Relaxed structures: I-42d ZnSnAs2(100) on F-43m AlP(100)

2 cells of ZnSnAs2(100) on 10 of AlP(100), with [010] along [02-1]; the film is strained by +4.4% and +4.3% in the plane and −4.6% along its normal. The learned potential PET-MAD placed the film on the substrate, for up to three pairs of terminations. DFT then relaxed up to 6 Å on each side of the interface, with the rest of the substrate held and the rest of the film rigid, and the same atoms of each slab alone.

The interface (Al70As64P70Sn32Zn32), relaxed in r2SCAN+rVV10:
268
Lattice="-3.8633 11.59 0 -11.59 -3.8633 0 0 0 53.76" pbc="T T F"
P -5.793 -0.013 6.619
P -9.656 3.85 6.619
P -1.93 3.85 6.619
P -13.52 7.714 6.619
P -5.793 7.714 6.619
Al -12.085 0.002 8.315
Al -7.234 -0.001 8.311
Al -4.359 0.002 8.315
Al -11.097 3.862 8.311
Al -8.222 3.865 8.315
Al -3.37 3.862 8.311
Al -14.96 7.725 8.311
Al -12.085 7.729 8.315
Al -7.234 7.725 8.311
Al -4.359 7.729 8.315
P -11.588 -1.932 9.583
P -7.73 -1.929 9.586
P -11.594 1.934 9.586
P -7.725 1.931 9.583
P -3.867 1.934 9.586
P -11.588 5.794 9.583
P -7.73 5.797 9.586
P -3.861 5.794 9.583
P -7.725 9.658 9.583
P -3.867 9.661 9.586
Al -9.658 -1.901 10.966
Al -9.657 1.899 10.962
Al -1.93 1.899 10.962
Al -13.521 1.963 10.966
Al -5.795 1.963 10.966
Al -13.52 5.763 10.962
Al -9.658 5.826 10.966
Al -5.794 5.763 10.962
Al -9.657 9.626 10.962
Al -5.795 9.689 10.966
P -9.659 0 12.342
P -5.794 -0.003 12.303
P -1.932 0 12.342
P -13.522 3.864 12.342
P -9.658 3.861 12.303
P -5.795 3.864 12.342
P -1.931 3.861 12.303
P -13.521 7.724 12.303
P -9.659 7.727 12.342
P -5.794 7.724 12.303
Al -11.59 0 13.683
Al -7.727 0 13.683
Al -3.863 0 13.683
Al 0 0 13.683
Al -11.59 3.863 13.683
Al -7.727 3.863 13.683
Al -3.863 3.863 13.683
Al -11.59 7.727 13.683
Al -7.727 7.727 13.683
Al -3.863 7.727 13.683
P -11.59 -1.932 15.049
P -7.727 -1.932 15.049
P -11.59 1.932 15.049
P -7.727 1.932 15.049
P -3.863 1.932 15.049
P -11.59 5.795 15.049
P -7.727 5.795 15.049
P -3.863 5.795 15.049
P -7.727 9.658 15.049
P -3.863 9.658 15.049
Al -9.658 -1.932 16.415
Al -5.795 -1.932 16.415
Al -9.658 1.932 16.415
Al -5.795 1.932 16.415
Al -1.932 1.932 16.415
Al -13.522 5.795 16.415
Al -9.658 5.795 16.415
Al -5.795 5.795 16.415
Al -1.932 5.795 16.415
Al -5.795 9.658 16.415
P -9.658 0 17.781
P -5.795 0 17.781
P -1.932 0 17.781
P -13.522 3.863 17.781
P -9.658 3.863 17.781
P -5.795 3.863 17.781
P -1.932 3.863 17.781
P -13.522 7.727 17.781
P -9.658 7.727 17.781
P -5.795 7.727 17.781
Al -11.59 0 19.147
Al -7.727 0 19.147
Al -3.863 0 19.147
Al 0 0 19.147
Al -11.59 3.863 19.147
Al -7.727 3.863 19.147
Al -3.863 3.863 19.147
Al -11.59 7.727 19.147
Al -7.727 7.727 19.147
Al -3.863 7.727 19.147
P -11.498 5.795 20.443
P -3.864 9.646 20.449
P -11.593 -1.897 20.533
P -7.761 -1.932 20.536
P -7.753 1.928 20.54
P -7.659 5.797 20.489
P -3.825 5.767 20.543
P -7.772 9.674 20.479
P -11.585 1.884 20.585
P -3.879 1.968 20.579
Al -13.455 5.691 21.689
Al -9.584 5.828 21.825
Al -5.816 9.706 21.764
Al -5.817 -1.91 21.877
Al -5.85 2.057 21.941
Al -1.915 2.066 21.935
Al -5.759 5.812 21.9
Al -9.685 -1.941 21.95
Al -9.644 1.806 21.993
Al -1.93 5.67 21.986
P -13.513 7.55 23.033
P -1.806 0.06 23.111
P -13.544 3.845 23.129
P -9.668 3.886 23.11
P -5.809 7.813 23.136
P -5.898 0.067 23.216
P -9.521 7.739 23.248
P -5.87 3.99 23.414
P -9.597 -0.144 23.542
P -1.909 3.829 23.626
Al -3.827 -0.219 24.152
Al -11.575 7.563 24.344
Al -11.618 3.74 24.438
Al -3.87 8.218 24.426
Al -3.786 11.021 24.453
Al -7.589 8.13 24.646
Al -7.941 3.946 24.701
Al -3.99 4.03 24.895
Al -7.554 -0.004 24.959
Al -11.487 -0.417 25.051
P -11.4 5.658 25.719
P -4.041 6.304 25.767
P -11.173 -2.647 25.929
P -7.708 10.043 25.91
P -7.749 2.051 25.979
Zn -5.43 9.637 26.248
Sn -10.196 2.506 26.347
Sn -12.488 8.63 26.546
As -9.291 5.132 26.724
As -6.075 7.159 26.656
As -4.557 2.741 27.053
As -7.082 -1.041 27.273
As -10.975 0.315 27.438
As -0.904 0.128 27.489
As -12.794 6.166 27.509
As -2.619 6.746 27.562
Zn -3.341 4.478 28.164
Sn -7.073 3.56 28.351
Sn -8.694 9.025 28.423
Zn -8.874 -0.221 28.747
Sn -2.963 1.306 28.7
Zn -12.538 1.344 28.941
Zn -10.898 5.57 28.975
Sn -4.825 7.159 29.028
Zn -14.708 7.351 29.156
As -9.712 -2.292 30.045
As -11.7 3.4 30.038
As -7.789 1.496 30.128
As -4.042 -0.559 30.22
As -2.152 3.38 30.233
As -9.738 7.227 30.271
As -4.035 9.312 30.312
As -5.911 5.247 30.383
Sn -11.693 -1.409 31.612
Zn -5.906 0.516 31.616
Sn -9.771 2.447 31.612
Sn -13.625 4.386 31.612
Zn -3.967 4.385 31.615
Zn -7.838 6.311 31.616
Sn -11.703 8.242 31.612
Zn -5.898 10.18 31.615
As -4.936 2.451 32.856
As -6.868 8.246 32.856
As -6.912 -1.299 33.007
As -1.03 0.404 33.008
As -8.843 4.496 33.007
As -2.962 6.199 33.008
As -10.732 0.518 33.16
As -12.664 6.313 33.16
Zn -8.796 -0.444 34.405
Zn -12.667 1.482 34.405
Sn -3.01 1.481 34.402
Sn -6.864 3.42 34.402
Zn -10.727 5.351 34.405
Zn -14.599 7.277 34.405
Sn -4.942 7.276 34.402
Sn -8.795 9.215 34.402
As -9.766 -2.378 35.646
As -11.697 3.417 35.646
As -7.791 1.369 35.798
As -2.082 3.53 35.797
As -9.723 7.165 35.798
As -4.014 9.325 35.797
As -3.971 -0.448 35.95
As -5.903 5.347 35.95
Sn -11.693 -1.409 37.191
Zn -5.906 0.516 37.195
Sn -9.771 2.447 37.192
Sn -13.625 4.386 37.191
Zn -3.967 4.385 37.195
Zn -7.838 6.311 37.195
Sn -11.703 8.242 37.192
Zn -5.898 10.18 37.195
As -4.936 2.451 38.436
As -6.868 8.246 38.436
As -6.912 -1.299 38.587
As -1.03 0.404 38.588
As -8.843 4.496 38.587
As -2.962 6.199 38.588
As -10.732 0.518 38.74
As -12.664 6.313 38.74
Zn -8.796 -0.444 39.985
Zn -12.667 1.482 39.985
Sn -3.01 1.481 39.981
Sn -6.864 3.42 39.981
Zn -10.727 5.351 39.985
Zn -14.599 7.277 39.985
Sn -4.942 7.276 39.981
Sn -8.795 9.215 39.981
As -9.766 -2.378 41.226
As -11.697 3.417 41.226
As -7.791 1.369 41.378
As -2.082 3.53 41.377
As -9.723 7.165 41.378
As -4.014 9.325 41.377
As -3.971 -0.448 41.53
As -5.903 5.347 41.53
Sn -11.693 -1.409 42.771
Zn -5.906 0.516 42.775
Sn -9.771 2.447 42.771
Sn -13.625 4.386 42.771
Zn -3.967 4.385 42.775
Zn -7.838 6.311 42.775
Sn -11.703 8.242 42.771
Zn -5.898 10.18 42.775
As -4.96 2.471 43.974
As -6.891 8.266 43.974
As -6.901 -1.31 44.157
As -1.039 0.396 44.168
As -8.833 4.485 44.157
As -2.971 6.191 44.168
As -10.716 0.513 44.332
As -12.648 6.308 44.332
Sn -3.095 1.424 45.528
Sn -5.027 7.219 45.528
Zn -8.675 -0.328 45.624
Zn -12.638 1.526 45.57
Sn -6.897 3.342 45.591
Zn -10.607 5.467 45.624
Zn -14.57 7.321 45.57
Sn -8.829 9.137 45.591
As -9.391 -2.531 46.978
As -11.322 3.264 46.978
As -2.162 3.505 47.016
As -4.094 9.3 47.016
Sn -11.544 -1.471 47.071
As -3.861 -0.549 47.136
As -8.033 1.543 47.134
Sn -13.476 4.324 47.071
As -5.792 5.246 47.136
As -9.965 7.338 47.134
Zn -5.971 0.49 47.25
Zn -7.903 6.285 47.25
